Relaxed structures: amorphous Si38Mg36B26 oxide

A learned potential made each cell by melting and quenching, and DFT then relaxed it at 0 K.

A cell of the glass, with its volume free (B10Mg14O59Si15), relaxed in r2SCAN+rVV10:
98
Lattice="10.7138 0 0 0 10.7138 0 0 0 10.7138" pbc="T T T"
O 0.195 9.01 0.098
O 1.333 5.276 0.344
Mg 2.54 6.884 0.409
B 0.023 5.422 0.495
O 3.613 3.913 0.614
Si 8.372 1.277 0.806
O 5.129 10.362 0.784
O 6.554 3.795 0.967
O 3.857 1.606 1.073
O 0.657 2.489 1.314
O 9.951 4.719 1.409
Mg 5.154 5.048 1.426
O 6.769 7.976 1.367
O 8.182 10.509 1.389
B 4.871 0.813 1.496
B 3.945 2.936 1.455
O 4.107 6.832 1.521
Si 0.255 8.541 1.759
O 1.355 7.418 1.915
O 8.864 2.315 1.965
Si 10.178 3.266 2.103
Mg 6.568 9.676 2.394
O 0.721 9.989 2.378
O 5.694 1.064 2.544
O 4.554 3.301 2.636
O 9.656 8.229 2.668
Si 4.645 7.274 2.972
O 5.771 5.989 3.12
Mg 9.348 10.26 3.079
O 5.069 8.793 3.348
Si 5.621 2.49 3.697
O 10.555 3.366 3.663
Mg 1.704 7.068 3.846
B 0.977 10.046 3.82
O 7.715 10.149 4.091
Mg 9.233 6.912 4.153
O 3.578 6.993 4.177
O 0.125 0.255 4.338
O 7.141 2.002 4.28
B 5.912 5.289 4.296
O 1.775 9.099 4.377
O 5.892 3.986 4.472
O 0.305 5.9 4.499
O 8.672 5.015 4.725
O 4.555 1.782 4.758
Si 10.212 4.509 4.808
Mg 3.785 8.882 4.931
Si 7.437 0.654 5.096
O 6.127 6.095 5.423
B 4.771 0.704 5.521
Mg 10.564 1.635 5.66
O 3.771 10.597 5.911
O 6.055 0.338 5.988
O 10.469 3.592 6.136
O 8.784 7.211 6.077
O 8.642 0.884 6.219
O 9.495 9.404 6.37
Mg 7.88 5.524 6.48
Si 5.176 6.707 6.604
O 5.152 8.291 6.562
O 3.659 6.162 6.744
B 9.338 8.149 6.848
O 1.135 0.876 7.015
B 8.865 10.446 7.175
Mg 2.885 0.122 7.544
Mg 5.898 9.765 7.608
B 0.524 0.029 7.846
O 6.111 5.949 7.802
Mg 10.658 4.119 7.991
O 7.773 10.013 7.991
O 1.634 4.969 8.123
O 9.94 0.075 8.217
O 8.981 5.311 8.212
Si 2.923 5.889 8.176
O 9.76 7.885 8.195
O 1.397 9.779 8.487
O 4.349 10.542 8.796
O 4.022 4.77 8.869
Si 5.605 5.053 9.094
Si 9.17 6.635 9.113
O 2.85 7.095 9.192
O 6.402 3.67 9.276
O 0.633 2.907 9.428
Mg 8.978 9.529 9.517
O 7.909 7.548 9.71
O 5.526 8.541 9.747
Mg 2.262 4.018 9.92
Si 1.502 9.781 10.137
Si 4.446 9.693 10.166
O 1.52 0.644 10.425
O 5.875 6.025 10.384
O 10.047 6.335 10.416
O 9.679 1.087 10.541
O 7.214 1.826 10.539
Si 0.415 1.813 10.57
B 6.721 3.14 10.562
Si 6.515 7.531 10.612
O 2.929 9.207 10.654

A cell of the glass, with its volume free (B10Mg14O59Si15), relaxed in r2SCAN+rVV10:
98
Lattice="10.4148 0 0 0 10.4148 0 0 0 10.4148" pbc="T T T"
O 7.341 2.64 0.123
B 10.085 6.14 0.055
O 10.018 8.751 0.43
B 1.078 8.208 0.511
O 0.193 1.196 0.634
Mg 7.448 6.408 0.897
O 3.73 6.663 0.968
Mg 1.021 2.956 1.071
O 5.652 1.292 1.162
B 6.872 1.917 1.171
Mg 1.886 10.341 1.343
O 9.598 6.103 1.489
O 1.698 4.636 1.722
O 1.3 8.339 1.948
O 9.564 3.384 2.039
O 2.302 1.794 2.129
O 7.615 7.947 2.095
O 3.721 9.866 2.053
O 7.425 4.963 2.224
Mg 9.621 8.123 2.187
Si 4.992 0.345 2.344
O 7.703 1.799 2.266
B 9.007 2.197 2.5
Si 8.986 4.914 2.506
Mg 3.179 7.883 2.608
B 2.579 4.914 2.661
O 3.648 3.968 2.974
O 6.182 9.938 3.024
Si 3.235 2.419 3.234
Si 6.505 8.346 3.166
O 5.191 7.438 3.294
O 9.73 1.46 3.406
O 2.649 5.997 3.449
O 4.619 1.53 3.533
Mg 4.634 5.61 3.925
O 9.56 5.244 3.981
O 9.795 8.222 4.082
Mg 0.84 6.747 4.256
O 2.229 8.134 4.559
O 2.573 2.303 4.743
O 7.197 8.38 4.702
O 5.884 4.263 4.798
Mg 6.237 2.406 4.895
Si 9.337 1.471 4.997
Si 8.74 8.794 5.114
O 8.167 2.561 5.235
O 8.857 10.394 5.393
Mg 8.706 4.488 5.602
O 4.346 9.286 5.636
Mg 3.628 0.74 5.705
O 1.258 4.519 5.668
O 0.214 2.019 5.825
B 6.038 5.213 5.788
O 5.025 6.142 5.829
Si 1.538 2.94 5.861
Mg 5.677 7.946 5.943
Si 2.833 8.728 5.88
O 0.324 6.622 6.255
O 5.21 1.611 6.356
O 7.194 5.316 6.53
O 2.126 10.072 6.49
O 8.889 8.058 6.552
B 0.82 5.349 6.804
B 10.064 7.557 7.018
O 2.4 2.749 7.195
O 2.768 7.754 7.245
O 9.984 4.648 7.346
O 6.367 7.887 7.709
O 1.837 5.555 7.779
Si 5.416 1.473 7.947
B 2.768 6.547 7.902
O 0.053 8.034 8.222
O 6.106 0.082 8.331
Mg 7.175 6.154 8.332
Mg 1.643 9.439 8.316
O 6.316 2.755 8.367
Si 2.57 2.259 8.734
O 1.506 1.012 8.848
O 4.021 1.549 8.762
O 9.749 2.444 8.839
Si 9.579 4.039 8.805
O 9.667 10.207 8.83
O 3.652 6.313 8.923
Si 6.272 8.985 8.872
O 7.957 4.283 8.981
B 7.149 3.184 9.321
Si 9.28 8.61 9.413
Si 10.378 1.071 9.473
O 7.685 8.921 9.646
O 8.935 6.78 9.681
O 5.019 8.569 9.848
O 2.278 3.346 9.851
O 10.337 4.75 10.027
O 6.046 6.179 9.987
Si 4.638 6.984 10.107
O 1.915 9.064 10.177
Mg 2.3 5.364 10.347
O 0.936 6.815 10.41

A cell of the glass, with its volume free (B10Mg14O59Si15), relaxed in r2SCAN+rVV10:
98
Lattice="10.4713 0 0 0 10.4713 0 0 0 10.4713" pbc="T T T"
O 5.802 3.744 0.051
O 10.14 4.635 0.221
B 1.341 9.677 0.246
Si 3.842 0.714 0.407
O 10.26 7.315 0.43
Mg 3.958 4.026 0.606
O 0.186 2.393 0.714
B 0.558 3.721 0.703
Si 7.046 3.101 0.846
O 3.529 2.142 1.03
O 3.261 6.989 1.124
O 1.712 4.181 1.254
O 6.37 6.505 1.425
O 4.621 10.207 1.403
Mg 4.898 8.198 1.492
O 1.061 9.279 1.499
O 7.916 4.281 1.572
Si 10.31 8.195 1.815
B 10.446 1.801 1.972
O 6.522 2.204 2.13
Mg 1.991 5.89 2.146
O 9.228 1.238 2.218
Si 7.193 5.498 2.384
O 8.987 8.794 2.353
Mg 2.565 2.808 2.564
O 3.864 4.476 2.558
O 0.434 6.998 2.83
O 0.947 1.871 2.898
Mg 5.677 0.249 3.009
O 8.244 6.415 3.221
O 5.493 8.692 3.259
Si 6.724 2.923 3.641
O 6.459 4.538 3.556
Si 8.707 0.946 3.759
O 7.423 10.449 3.813
Si 9.704 6.543 3.95
Mg 7.721 8.486 3.859
Si 3.799 5.012 4.076
O 8.135 2.457 4.238
O 2.13 4.977 4.209
O 4.207 6.553 4.193
O 3.156 2.011 4.339
O 10.099 5.008 4.259
O 5.517 2.054 4.372
Si 5.042 7.903 4.601
O 9.891 0.455 4.701
Mg 1.284 1.254 4.741
B 4.279 2.615 4.728
O 9.561 7.785 4.944
O 4.356 3.951 5.16
Si 0.876 4.55 5.198
O 6.456 7.541 5.256
O 1.892 9.806 5.287
O 4.125 8.877 5.498
O 0.799 3.043 5.723
Mg 10.45 9.363 5.679
B 2.946 9.414 6.045
O 0.838 5.599 6.439
O 8.589 5.748 6.649
Mg 6.865 6.483 6.793
O 0.242 0.368 7.192
O 4.258 1.92 7.164
O 3.786 6.741 7.304
O 8.616 9.781 7.306
Si 9.984 5.806 7.357
O 3.011 9.525 7.412
B 9.422 0.402 7.579
Mg 0.259 2.636 7.598
O 5.9 10.138 7.571
B 3.204 2.69 7.716
O 3.338 4.046 7.774
Mg 4.623 8.428 7.84
O 5.774 5.227 7.925
Si 5.361 1.117 8.063
Si 4.16 5.419 8.059
O 6.617 7.936 8.114
O 9.029 1.551 8.236
O 2.079 2.101 8.178
O 6.668 2.102 8.186
O 10.341 7.154 8.234
Mg 1.808 0.16 8.362
O 10.058 4.445 8.372
Si 7.365 9.397 8.373
Mg 6.849 3.961 8.814
B 7.776 1.505 9.074
O 7.434 0.191 9.463
O 4.607 0.902 9.475
O 8.156 5.347 9.506
Si 9.945 8.056 9.507
O 8.391 8.441 9.541
B 9.383 4.788 9.598
O 0.555 9.35 9.585
O 3.747 5.556 9.727
Mg 6.897 6.902 9.909
O 4.807 7.708 9.967
O 7.963 2.465 10.147
B 3.887 6.779 10.402
O 2.406 10.459 10.352

A cell of the glass, with its volume free (B10Mg15O60Si15), relaxed in r2SCAN+rVV10:
100
Lattice="10.8443 0 0 0 10.8443 0 0 0 10.8443" pbc="T T T"
Si 8.185 5.341 0.031
O 6.743 1.957 0.181
Mg 4.785 2.339 0.231
O 0.325 9.425 0.218
O 7.984 6.925 0.439
Mg 3.359 10.456 0.44
B 4.348 5.364 0.52
Si 10.303 2.29 0.825
O 4.852 4.177 0.913
O 0.552 1.112 0.989
O 4.804 6.559 1.004
O 7.85 4.478 1.335
Si 0.606 10.426 1.448
O 10.802 3.606 1.5
O 4.404 0.89 1.57
O 4.953 9.205 1.566
Si 7.277 1.773 1.703
O 8.911 1.909 1.686
B 7.975 7.354 1.735
O 2.103 10.206 1.974
O 6.951 0.199 2.14
O 8.754 8.416 2.106
Si 5.391 10.615 2.249
Mg 6.123 4.712 2.328
O 10.277 10.17 2.54
O 7.048 6.817 2.619
Mg 9.34 4.053 2.685
O 6.512 2.694 2.82
Mg 4.451 7.464 2.84
B 9.83 8.897 2.755
O 9.523 5.795 3.299
Mg 2.926 0.408 3.357
O 4.593 5.498 3.414
O 3.177 2.26 3.745
O 10.588 8.171 3.675
O 4.907 10.804 3.836
Mg 5.145 2.128 4.114
B 2.113 3.03 4.091
O 2.903 8.043 4.11
O 2.253 4.383 4.284
Si 6.999 7.025 4.273
O 0.845 2.5 4.361
Si 9.802 6.867 4.397
O 5.735 7.98 4.439
O 1.455 0.191 4.659
Si 3.715 5.021 4.652
B 0.58 1.221 4.797
O 6.915 5.468 4.8
O 8.38 7.616 4.849
Mg 1.15 9.116 4.823
O 8.452 3.642 5.092
B 2.839 7.432 5.333
Mg 5.394 9.644 5.329
O 10.178 1.028 5.414
O 4.502 3.81 5.437
B 7.768 4.697 5.554
O 3.448 6.243 5.686
O 10.572 6.4 5.707
O 5.989 1.916 5.979
Mg 8.028 2.034 6.194
O 2.065 8.043 6.297
O 10.504 9.327 6.253
O 8.202 10.823 6.515
Si 9.867 10.733 6.567
Si 4.968 2.936 6.735
Mg 10.172 4.857 6.869
O 7.943 5.048 6.942
O 4.247 9.668 6.907
O 6.507 9.318 7.072
Mg 0.276 7.671 7.184
O 3.707 2.18 7.43
O 10.57 3.151 7.559
B 7.394 10.268 7.581
B 5.239 9.134 7.7
O 5.614 3.993 7.787
O 10.17 0.556 8.014
Mg 2.919 8.752 7.998
O 7.818 2.715 8.099
Si 7.19 4.194 8.168
O 10.764 6.09 8.26
Si 10.783 1.973 8.572
O 1.108 8.641 8.661
O 1.489 1.568 8.831
O 4.917 8.409 8.776
O 7.43 10.652 8.821
Si 3.06 1.849 8.893
Mg 7.955 1.463 9.578
O 7.264 4.999 9.56
O 1.3 4.426 9.741
O 3.85 0.775 9.77
O 3.319 3.2 9.812
Si 0.217 5.666 9.77
O 9.913 2.128 10.031
B 2.625 4.389 9.99
Si 1.266 8.393 10.232
O 9.695 5.11 10.398
O 3.318 5.474 10.418
O 2.846 8.727 10.492
O 0.805 6.894 10.655
Mg 4.703 8.045 10.659
